Relaxed surfaces of CdSc2O4 (Pnma)

Miller indices refer to the conventional cell with roughly a = 9.4 Å, b = 3.1 Å, c = 11.0 Å. A slab's termination, or an adsorbate's site, needn't be the most stable one. Unless it was free, the lattice is the bulk crystal's, which may come from another functional.

A (001) slab (4 Cd, 16 O and 8 Sc atoms), relaxed in r2SCAN with the first 12 atoms held:
28
Lattice="3.1296 0 0 0 9.4586 0 0 0 25.1817" pbc="T T F"
O 0.782 8.689 10.647
Sc 0.782 3.932 11.013
Sc 2.347 0.632 11.112
Cd 2.347 7.047 11.483
O 0.782 1.936 11.729
O 2.347 4.467 12.211
O 2.347 9.196 12.97
O 0.782 6.666 13.452
Cd 2.347 2.318 13.699
Sc 2.347 5.362 14.069
Sc 0.782 8.662 14.168
O 0.782 3.96 14.535
O 0.782 4.5 7.598
O 2.347 7.43 8.114
Cd 0.782 2.434 8.32
Sc 2.347 5.365 8.521
Sc 0.782 8.558 8.623
O 2.347 0.687 8.737
O 2.347 3.431 9.704
O 0.782 5.851 10.099
O 0.782 1.122 15.082
O 2.347 8.16 15.477
O 2.347 5.416 16.444
Sc 0.782 3.828 16.559
Sc 2.347 0.636 16.66
Cd 0.782 7.163 16.862
O 2.347 2.701 17.068
O 0.782 9.229 17.584

A (100) slab (8 Cd, 32 O and 16 Sc atoms), relaxed in r2SCAN:
56
Lattice="3.1296 0 0 0 11.041 0 0 0 33.7233" pbc="T T F"
Cd 0.782 3.722 7.78
O 2.347 2.103 7.913
O 2.347 5.276 8.415
O 0.782 10.306 9.016
Sc 0.782 1.239 9.102
Sc 0.782 6.674 9.061
O 2.347 7.837 9.371
O 0.782 3.183 10.121
Sc 2.347 9.761 10.165
O 2.347 0.845 10.538
Sc 2.347 4.314 10.684
O 0.782 5.822 10.881
O 0.782 9.08 11.653
Cd 0.782 1.59 12.14
Cd 2.347 7.292 12.113
O 2.347 3.662 12.599
O 2.347 0.27 13.331
Sc 0.782 9.85 13.633
O 0.782 6.323 13.72
Sc 0.782 4.227 13.92
O 2.347 8.655 14.215
O 0.782 2.363 14.765
Sc 2.347 6.794 15.121
Sc 2.347 1.159 15.29
O 2.347 4.7 15.299
O 0.782 10.741 15.625
O 0.782 7.406 16.427
Cd 2.347 9.374 16.769
Cd 0.782 3.853 16.955
O 2.347 1.885 17.296
O 2.347 5.221 18.098
Sc 0.782 6.68 18.434
O 0.782 10.221 18.424
Sc 0.782 1.273 18.603
O 2.347 7.883 18.958
O 0.782 3.135 19.508
Sc 2.347 9.747 19.803
O 2.347 0.803 20.004
Sc 2.347 4.33 20.091
O 0.782 5.791 20.392
O 0.782 9.183 21.125
Cd 0.782 1.771 21.611
Cd 2.347 7.111 21.583
O 2.347 3.56 22.071
O 2.347 0.302 22.843
Sc 0.782 9.835 23.04
O 0.782 6.365 23.186
Sc 0.782 4.241 23.559
O 2.347 8.703 23.602
O 0.782 2.316 24.352
Sc 2.347 6.76 24.622
Sc 2.347 1.154 24.662
O 2.347 4.786 24.707
O 0.782 10.796 25.308
O 0.782 7.624 25.811
Cd 2.347 9.243 25.944

A (101) slab (8 Cd, 32 O and 16 Sc atoms), relaxed in r2SCAN with the first 20 atoms held:
56
Lattice="3.1296 0 0 0 14.5385 0 0 0 28.9374" pbc="T T F"
O 2.347 0.996 11.993
Sc 2.347 7.823 12.191
O 2.347 5.83 12.721
Sc 0.782 4.572 13.094
O 0.782 13.44 13.119
O 2.347 10.919 13.41
O 0.782 8.202 13.583
Cd 0.782 1.43 13.783
O 2.347 3.229 13.77
Sc 2.347 12.878 14.304
Sc 0.782 10.045 14.633
O 0.782 5.156 15.168
Cd 2.347 6.955 15.154
O 2.347 0.182 15.354
O 0.782 12.005 15.528
Sc 2.347 3.813 15.843
O 2.347 9.483 15.818
O 0.782 2.555 16.217
Sc 0.782 0.562 16.746
O 0.782 7.388 16.945
O 2.347 2.203 6.911
Cd 2.347 0.306 7.803
Sc 0.782 2.978 7.912
O 0.782 13.311 7.976
O 2.347 7.858 8.571
Sc 2.347 12.054 8.754
O 2.347 4.009 8.87
O 0.782 10.807 8.892
Sc 0.782 8.769 9.379
O 0.782 1.538 9.485
Cd 2.347 5.952 9.754
Sc 2.347 2.641 10.645
O 2.347 12.984 10.591
O 0.782 7.217 10.861
O 2.347 9.508 10.929
O 0.782 3.666 11.275
Sc 0.782 14.254 11.277
Cd 0.782 10.999 11.629
Cd 2.347 11.924 17.308
O 2.347 4.719 17.662
Sc 2.347 8.67 17.661
O 0.782 13.415 18.009
O 2.347 1.168 18.076
Sc 0.782 5.744 18.292
O 0.782 9.94 18.346
Cd 0.782 2.433 19.184
O 2.347 6.847 19.453
Sc 2.347 14.154 19.558
O 2.347 12.116 20.046
O 0.782 4.376 20.068
Sc 0.782 10.87 20.183
O 0.782 0.526 20.366
Sc 2.347 5.407 21.025
O 2.347 9.613 20.962
Cd 0.782 8.079 21.134
O 0.782 6.182 22.027

A (302) slab (16 Cd, 64 O and 32 Sc atoms), relaxed in r2SCAN with the first 44 atoms held:
112
Lattice="3.1296 0 0 0 38.1443 0 0 0 25.6217" pbc="T T F"
O 0.782 19.886 10.941
Cd 0.782 2.631 11.348
Cd 2.347 21.656 11.266
Sc 0.782 24.789 11.337
Sc 2.347 37.345 11.258
Sc 2.347 8.566 11.355
Sc 2.347 18.44 11.352
O 2.347 35.288 11.402
Sc 0.782 5.713 11.529
Cd 2.347 11.648 11.536
O 0.782 17.135 11.482
Sc 2.347 27.634 11.547
Sc 0.782 33.982 11.532
Sc 0.782 15.078 11.626
Cd 0.782 30.767 11.618
O 2.347 32.536 11.943
O 0.782 9.748 12.182
O 2.347 24.014 12.395
O 2.347 6.812 12.515
O 0.782 13.188 12.547
O 0.782 26.545 12.584
O 0.782 37.456 12.696
O 2.347 29.245 12.926
O 2.347 2.012 13.037
O 2.347 15.369 13.074
O 0.782 21.745 13.107
O 0.782 4.543 13.227
O 2.347 18.808 13.44
O 0.782 34.165 13.679
Sc 2.347 13.479 13.995
Cd 2.347 35.935 14.004
Sc 0.782 0.923 14.074
O 2.347 11.422 14.14
Cd 0.782 16.909 14.086
Sc 2.347 22.844 14.093
Sc 2.347 32.719 14.089
O 0.782 31.413 14.219
Sc 2.347 3.768 14.285
Sc 0.782 10.117 14.27
Sc 0.782 19.991 14.266
Cd 2.347 25.926 14.274
Cd 0.782 6.901 14.355
Sc 0.782 29.356 14.364
O 2.347 8.67 14.681
O 2.38 11.652 7.689
O 0.783 31.358 7.777
O 0.776 24.364 7.877
O 2.348 37.868 7.866
O 0.842 14.581 7.993
O 2.347 28.222 8.115
O 0.787 5.624 8.213
O 0.784 2.851 8.453
Sc 0.812 10.694 8.546
O 2.326 21.155 8.479
Cd 0.779 26.525 8.505
Sc 2.348 4.106 8.604
Sc 2.348 32.265 8.64
Sc 0.783 0.64 8.728
Cd 2.353 7.175 8.698
Sc 2.421 13.446 8.673
Sc 2.34 23.4 8.668
Sc 0.783 29.481 8.737
Cd 1.624 16.382 8.8
Cd 2.347 35.729 8.83
Sc 0.765 19.939 8.886
O 2.305 18.403 9.047
O 0.783 33.772 9.245
O 2.366 9.404 9.28
O 2.347 30.638 9.832
O 0.809 12.203 9.869
O 0.782 36.992 9.929
O 0.777 22.984 10.154
O 2.346 25.677 10.184
O 2.347 1.148 10.333
O 2.355 14.855 10.307
O 0.786 7.472 10.466
O 0.782 28.368 10.514
O 2.348 4.548 10.634
O 0.782 24.001 14.991
O 2.347 0.17 15.098
O 2.347 21.08 15.157
O 0.782 13.794 15.28
O 0.782 27.404 15.288
O 0.782 2.861 15.429
O 2.347 5.569 15.468
O 2.347 29.707 15.691
O 2.347 16.359 15.778
O 0.782 36.055 15.794
O 0.782 19.148 16.356
O 2.347 32.918 16.382
O 0.783 10.136 16.594
Sc 2.347 8.627 16.739
Cd 0.782 30.983 16.786
Cd 0.779 12.26 16.907
Sc 0.782 15.129 16.924
Cd 0.782 21.385 16.926
Sc 2.347 27.921 16.895
Sc 2.347 37.223 16.882
Sc 0.782 5.175 16.96
Sc 0.782 24.452 17.02
Sc 0.782 34.438 16.99
Cd 2.347 2.042 17.115
O 0.782 7.395 17.146
Sc 2.346 17.871 17.095
O 2.347 25.702 17.172
O 2.347 22.929 17.414
O 0.782 0.337 17.501
O 2.346 13.875 17.563
O 2.347 4.199 17.745
O 0.782 28.833 17.754
O 0.781 16.896 17.947
O 2.347 35.341 17.851
